Relaxed surfaces of GaTe (I4/mcm)

Miller indices refer to the conventional cell with roughly a = 8.2 Å, c = 6.8 Å. A slab's termination, or an adsorbate's site, needn't be the most stable one. Unless it was free, the lattice is the bulk crystal's, which may come from another functional.

A (110) slab (24 Ga and 24 Te atoms), relaxed in r2SCAN+rVV10 with the first 24 atoms held:
48
Lattice="6.6934 0 0 0 11.4999 0 0 0 31.5098" pbc="T T F"
Te 0 2.875 12.051
Te 3.347 8.625 12.051
Ga 1.673 0 12.88
Ga 5.02 0 12.88
Ga 1.673 5.75 12.88
Ga 5.02 5.75 12.88
Te 3.347 2.875 13.709
Te 0 8.625 13.709
Te 0 0.829 15.755
Ga 1.673 2.875 15.755
Ga 5.02 2.875 15.755
Te 0 4.921 15.755
Te 3.347 6.579 15.755
Ga 1.673 8.625 15.755
Ga 5.02 8.625 15.755
Te 3.347 10.671 15.755
Te 3.347 2.875 17.801
Te 0 8.625 17.801
Ga 1.673 0 18.63
Ga 5.02 0 18.63
Ga 1.673 5.75 18.63
Ga 5.02 5.75 18.63
Te 0 2.875 19.459
Te 3.347 8.625 19.459
Ga 1.673 0 7.665
Ga 1.673 5.75 7.665
Te 0.092 2.875 7.935
Te 3.254 8.625 7.935
Ga 5.085 2.875 9.917
Ga 4.955 8.625 9.917
Te 3.362 0.846 10.022
Ga 1.679 2.875 10.034
Te 3.362 4.904 10.022
Te 6.678 6.596 10.022
Ga 1.668 8.625 10.034
Te 6.678 10.654 10.022
Te 3.362 0.846 21.487
Ga 1.679 2.875 21.476
Te 3.362 4.904 21.487
Te 6.678 6.596 21.487
Ga 1.668 8.625 21.476
Te 6.678 10.654 21.487
Ga 5.085 2.875 21.593
Ga 4.955 8.625 21.593
Te 0.092 2.875 23.575
Te 3.254 8.625 23.575
Ga 1.673 0 23.845
Ga 1.673 5.75 23.845

A (110) slab (12 Ga and 12 Te atoms), relaxed in r2SCAN+rVV10 with the first 11 atoms held:
24
Lattice="6.653 0 0 -3.2859 5.7849 0 0 0 30.6807" pbc="T T F"
Te 4.168 1.446 12.051
Ga 0.842 1.446 12.88
Ga 2.525 4.339 12.88
Te -0.801 4.339 13.709
Ga 3.326 0 15.755
Te 5.936 0.417 15.755
Te 2.4 2.475 15.755
Ga -1.643 2.892 15.755
Te -0.801 4.339 17.801
Ga 0.842 1.446 18.63
Ga 2.525 4.339 18.63
Ga 0.842 1.446 7.568
Ga 2.525 4.339 7.568
Te 4.168 1.446 7.823
Te 0.98 3.302 9.905
Te -2.582 5.375 9.905
Ga 3.353 0.046 9.967
Ga 4.983 2.847 9.967
Te 4.168 1.446 19.233
Ga 3.334 0.013 21.347
Ga 5.003 2.88 21.347
Te 0.965 3.311 21.264
Te -2.567 5.366 21.264
Te 4.168 1.446 23.32

A (100) slab (12 Ga and 12 Te atoms), relaxed in r2SCAN+rVV10 with the first 8 atoms held:
24
Lattice="6.6934 0 0 0 8.1317 0 0 0 25.285" pbc="T T F"
Te 3.347 1.447 11.196
Te 0 6.685 11.196
Ga 1.673 0 12.642
Ga 5.02 0 12.642
Ga 1.673 4.066 12.642
Ga 5.02 4.066 12.642
Te 0 1.447 14.089
Te 3.347 6.685 14.089
Te 3.347 2.572 7.127
Te 0 5.559 7.127
Ga 1.673 4.066 8.466
Ga 5.02 4.066 8.466
Ga 1.673 0 8.882
Ga 5.02 0 8.882
Te 0 2.649 10.012
Te 3.347 5.482 10.012
Te 3.347 2.649 15.273
Te 0 5.482 15.273
Ga 1.673 0 16.403
Ga 5.02 0 16.403
Ga 1.673 4.066 16.819
Ga 5.02 4.066 16.819
Te 0 2.572 18.158
Te 3.347 5.559 18.158

A (310) slab (16 Ga and 16 Te atoms), relaxed in r2SCAN+rVV10 with the first 12 atoms held:
32
Lattice="6.6934 0 0 -3.3467 12.8573 0 0 0 25.6341" pbc="T T F"
Te 3.347 10.657 10.79
Ga 1.673 3.857 11.531
Ga 5.02 3.857 11.531
Te 0 9.915 12.273
Te 0 5.687 12.446
Ga 1.673 0 12.817
Ga 5.02 0 12.817
Te 3.347 7.17 13.188
Te 3.347 2.942 13.361
Ga -1.673 9 14.103
Ga 1.673 9 14.103
Te 0 2.201 14.844
Te 3.347 12.441 7.105
Te 0 9.557 8
Ga 1.525 2.202 8.114
Ga 5.169 2.202 8.114
Ga -1.672 11.367 8.837
Ga 1.672 11.367 8.837
Te 3.347 4.593 9.605
Te 3.347 0.421 9.753
Ga -1.734 7.927 10.609
Ga 1.734 7.927 10.609
Te 0 1.939 10.698
Te 3.347 10.869 14.895
Ga 1.637 4.748 15.322
Ga 5.057 4.748 15.322
Te 0 12.416 15.701
Te 0 8.071 15.86
Ga 1.686 1.312 16.775
Ga 5.008 1.312 16.775
Te 3.347 3.275 17.492
Te 0 0.587 18.563

A (321) slab (20 Ga and 20 Te atoms), relaxed in r2SCAN+rVV10 with the first 16 atoms held:
40
Lattice="6.653 0 0 1.7646 15.5633 0 0 0 24.474" pbc="T T F"
Te 4.334 13.762 10.48
Ga 0.842 5.593 10.634
Ga 1.724 13.374 10.634
Te 2.485 2.598 10.932
Te 4.168 5.899 11.405
Ga 5.811 2.905 11.703
Ga 6.694 10.686 11.703
Te 4.084 10.299 11.857
Te 0.967 8.386 12.617
Ga 4.128 0.217 12.771
Ga 5.01 7.999 12.771
Te 7.535 12.786 13.07
Te 0.801 0.523 13.542
Ga 3.326 5.311 13.84
Ga 4.209 13.093 13.84
Te 0.717 4.923 13.994
Te 2.464 0.997 7.088
Te 2.324 5.437 7.669
Ga 5.798 14.344 7.826
Ga 4.815 5.857 8.162
Te 5.896 3.522 8.337
Ga 4.902 11.805 8.252
Ga 3.305 3.136 8.44
Te 5.973 7.995 8.679
Te 7.565 11.299 9.264
Ga 1.653 0.541 9.534
Ga 3.201 8.487 9.598
Te 5.7 0.125 9.757
Te 4.239 2.997 14.717
Ga 1.633 2.581 14.94
Ga 1.849 10.198 14.876
Te 4.139 7.386 15.21
Te 5.73 10.69 15.795
Ga 8.399 15.549 16.034
Te 5.808 15.163 16.137
Ga 6.801 6.88 16.222
Ga 6.889 12.829 16.312
Ga 5.906 4.341 16.648
Te 2.726 13.248 16.805
Te 0.822 2.125 17.386
